Relaxed structures from a DFT study of these cases:
- the reaction Sc* + NH3(g) → Sc(NH3)* at a top Sc atom (originally bonded to 5 F) on ScF3(100) at its fivefold site
- the reaction Sc(NH3)* + 3 F* → Sc vacancy + ScF3(NH3)(g) at a top Sc atom (originally bonded to 5 F) on ScF3(100) at its fivefold site
- the reaction Sc* + 3 F* → Sc vacancy + ScF3(g) at a top Sc atom (originally bonded to 5 F) on ScF3(100) at its fivefold site
- the reaction Sc* + 3 F* + NH3(g) → Sc vacancy + ScF3(NH3)(g) at a top Sc atom (originally bonded to 5 F) on ScF3(100) at its fivefold site
- the etch reaction ScF3(s) + NH3(g) → ScF3(NH3)(g) of bulk ScF3 (Pm-3m)
- a top Sc atom (originally bonded to 5 F) carrying 1 NH3 on ScF3(100) at its fivefold site

They can include metastable forms and reference structures, such as a clean host or a free molecule. Learned potentials proposed many of the starting structures, and made any amorphous part.

A slab (90 F, 3 H, 1 N and 30 Sc atoms), relaxed in r2SCAN+rVV10 with the first 35 atoms held:
124
Lattice="12.7155 0 0 0 12.7155 0 0 0 32.5" pbc="T T F"
F 8.837 1.39 6.002
F 1.21 3.934 6.002
F 6.298 6.477 6
F 11.379 9.02 6.001
F 3.749 11.561 6.002
Sc 8.912 1.263 7.825
Sc 1.282 3.806 7.824
Sc 6.368 6.349 7.822
Sc 11.455 8.892 7.823
Sc 3.825 11.435 7.824
F 10.866 0.598 7.906
F 0.639 1.844 7.917
F 3.237 3.141 7.907
F 5.725 4.387 7.915
F 8.323 5.684 7.906
F 10.812 6.931 7.918
F 0.694 8.227 7.903
F 3.183 9.474 7.919
F 5.78 10.771 7.904
F 8.268 12.017 7.918
F 4.487 0.663 8.087
F 6.963 1.904 8.101
F 9.573 3.205 8.089
F 12.049 4.447 8.099
F 1.943 5.748 8.091
F 4.419 6.989 8.096
F 7.029 8.292 8.088
F 9.506 9.533 8.1
F 12.117 10.835 8.087
F 1.877 12.076 8.102
Sc 0.005 0.001 8.293
Sc 5.091 2.544 8.293
Sc 10.177 5.087 8.293
Sc 2.548 7.63 8.292
Sc 7.634 10.173 8.293
F 8.981 1.132 9.99
F 1.343 3.692 9.974
F 6.417 6.213 9.973
F 11.519 8.78 9.969
F 3.912 11.314 9.975
F 12.617 0.145 10.205
F 5 2.697 10.206
F 10.108 5.242 10.205
F 2.481 7.765 10.209
F 7.548 10.341 10.205
F 6.977 1.884 11.946
Sc 1.283 3.803 11.926
Sc 6.37 6.351 11.925
F 6.982 8.271 11.909
Sc 11.448 8.886 11.92
Sc 3.818 11.439 11.925
F 1.9 12.056 11.909
F 4.44 0.641 12.006
Sc 8.908 1.261 11.966
F 9.55 3.185 11.952
F 12.083 4.435 11.999
F 1.905 5.725 12.003
F 4.446 6.971 12.014
F 9.528 9.515 11.989
F 12.073 10.806 12.005
F 0.66 1.899 12.202
F 3.186 3.189 12.2
F 5.746 4.453 12.232
F 8.27 5.729 12.209
F 10.831 6.985 12.191
F 0.639 8.273 12.199
F 3.203 9.532 12.209
F 5.717 10.82 12.242
F 8.288 12.058 12.247
F 10.821 0.629 12.257
Sc 5.101 2.537 12.265
Sc 10.181 5.069 12.264
Sc 2.55 7.621 12.269
Sc 7.627 10.157 12.255
Sc 0.012 12.701 12.256
F 8.779 1.507 13.968
F 1.219 3.935 13.997
F 6.334 6.573 13.997
F 11.37 9.009 13.988
F 3.662 11.605 13.999
F 5.128 2.435 14.223
F 10.254 4.984 14.222
F 2.59 7.511 14.227
F 7.622 9.858 14.198
F 0.253 12.528 14.2
F 10.83 0.589 15.699
F 8.263 12.035 15.7
Sc 8.924 1.215 15.941
Sc 1.288 3.809 15.91
Sc 6.373 6.391 15.909
Sc 11.43 8.879 15.898
Sc 3.773 11.465 15.91
F 0.693 1.916 16.133
F 5.76 4.51 16.108
F 8.239 5.74 16.109
F 10.835 7.004 16.149
F 0.585 8.245 16.127
F 3.166 9.581 16.097
F 5.641 10.787 16.118
F 7.036 1.843 16.241
F 9.566 3.099 16.241
F 3.157 3.183 16.151
F 4.428 0.584 16.283
F 12.15 4.402 16.299
F 1.91 5.658 16.289
F 4.507 6.982 16.257
F 9.569 9.485 16.262
Sc 7.623 10.194 16.283
F 12.082 10.725 16.263
Sc 12.683 12.703 16.287
Sc 5.125 2.542 16.36
Sc 10.178 5.04 16.363
Sc 2.545 7.624 16.365
F 6.983 8.224 16.437
F 1.936 12.05 16.44
F 12.166 0.194 18.066
N 9.188 0.681 18.132
F 7.763 10.731 18.062
F 5.114 2.649 18.192
F 10.097 5.123 18.195
F 2.517 7.755 18.193
H 10.177 0.534 18.345
H 8.7 12.523 18.343
H 8.842 1.382 18.779

A slab (90 F, 3 H, 1 N and 30 Sc atoms), relaxed in r2SCAN+rVV10 with the first 35 atoms held:
124
Lattice="12.7155 0 0 0 12.7155 0 0 0 32.5" pbc="T T F"
F 8.837 1.39 6.002
F 1.21 3.934 6.002
F 6.298 6.477 6
F 11.379 9.02 6.001
F 3.749 11.561 6.002
Sc 8.912 1.263 7.825
Sc 1.282 3.806 7.824
Sc 6.368 6.349 7.822
Sc 11.455 8.892 7.823
Sc 3.825 11.435 7.824
F 10.866 0.598 7.906
F 0.639 1.844 7.917
F 3.237 3.141 7.907
F 5.725 4.387 7.915
F 8.323 5.684 7.906
F 10.812 6.931 7.918
F 0.694 8.227 7.903
F 3.183 9.474 7.919
F 5.78 10.771 7.904
F 8.268 12.017 7.918
F 4.487 0.663 8.087
F 6.963 1.904 8.101
F 9.573 3.205 8.089
F 12.049 4.447 8.099
F 1.943 5.748 8.091
F 4.419 6.989 8.096
F 7.029 8.292 8.088
F 9.506 9.533 8.1
F 12.117 10.835 8.087
F 1.877 12.076 8.102
Sc 0.005 0.001 8.293
Sc 5.091 2.544 8.293
Sc 10.177 5.087 8.293
Sc 2.548 7.63 8.292
Sc 7.634 10.173 8.293
F 8.921 1.151 9.991
F 1.29 3.707 9.974
F 6.41 6.214 9.974
F 11.515 8.775 9.972
F 3.888 11.321 9.972
F 12.692 0.132 10.206
F 5.09 2.679 10.208
F 10.136 5.243 10.208
F 2.477 7.761 10.209
F 7.559 10.339 10.204
F 9.523 3.199 11.94
Sc 1.273 3.803 11.929
Sc 6.363 6.354 11.926
F 6.978 8.272 11.917
Sc 11.447 8.89 11.924
Sc 3.82 11.438 11.923
F 4.45 0.641 11.993
Sc 8.91 1.264 11.969
F 1.885 5.729 12.012
F 4.439 6.967 12.016
F 9.528 9.519 11.991
F 12.085 10.803 11.992
F 1.906 12.061 12.004
F 10.824 0.622 12.116
F 6.978 1.887 12.125
F 3.183 3.194 12.057
F 12.076 4.429 12.074
F 0.655 1.902 12.225
F 5.745 4.453 12.244
F 8.265 5.74 12.197
F 10.828 6.989 12.208
F 0.636 8.273 12.209
F 3.199 9.532 12.2
F 5.72 10.814 12.212
Sc 5.08 2.543 12.264
Sc 10.17 5.074 12.271
Sc 2.544 7.622 12.271
Sc 7.629 10.159 12.255
F 8.275 12.066 12.254
Sc 0.004 12.703 12.27
F 9.036 1.448 13.975
F 1.36 3.896 14.01
F 6.335 6.564 14.002
F 11.369 9.041 13.993
F 3.74 11.588 13.99
F 4.85 2.517 14.215
F 10.208 4.983 14.229
F 2.602 7.521 14.228
F 7.622 9.868 14.2
F 0.045 12.568 14.229
F 8.261 12.046 15.712
F 6.966 1.898 15.767
Sc 1.302 3.797 15.928
Sc 6.371 6.397 15.915
Sc 11.434 8.89 15.904
Sc 3.793 11.456 15.901
Sc 8.864 1.246 15.954
F 10.759 0.597 16.132
F 0.683 1.916 16.083
F 5.72 4.521 16.13
F 8.228 5.74 16.143
F 10.839 7.009 16.129
F 0.592 8.255 16.109
F 3.191 9.574 16.117
F 5.662 10.794 16.115
F 4.422 0.589 16.285
Sc 5.121 2.541 16.309
F 9.503 3.127 16.28
F 12.153 4.396 16.254
F 1.914 5.66 16.266
F 4.509 6.99 16.272
F 9.567 9.478 16.277
Sc 7.635 10.198 16.287
F 12.064 10.726 16.325
F 1.942 12.035 16.3
F 3.148 3.185 16.409
Sc 10.179 5.049 16.366
Sc 2.544 7.624 16.365
F 6.983 8.229 16.433
Sc 12.69 12.701 16.371
N 8.338 0.958 18.147
F 5.627 2.418 18.097
F 7.71 10.743 18.069
F 12.637 0.154 18.199
F 10.145 5.161 18.197
F 2.492 7.725 18.194
H 8.135 12.689 18.338
H 7.491 1.485 18.371
H 9.055 1.249 18.805

A molecule (3 F, 3 H, 1 N and 1 Sc atoms), relaxed in r2SCAN+rVV10:
8
pbc="F F F"
Sc 0.18 -1.013 0.586
F 0.957 -1.989 -0.796
F -1.594 -1.375 1.024
F 1.291 -0.339 1.919
N -0.166 0.94 -0.546
H 0.349 1.707 -0.126
H -1.147 1.199 -0.548
H 0.131 0.871 -1.514
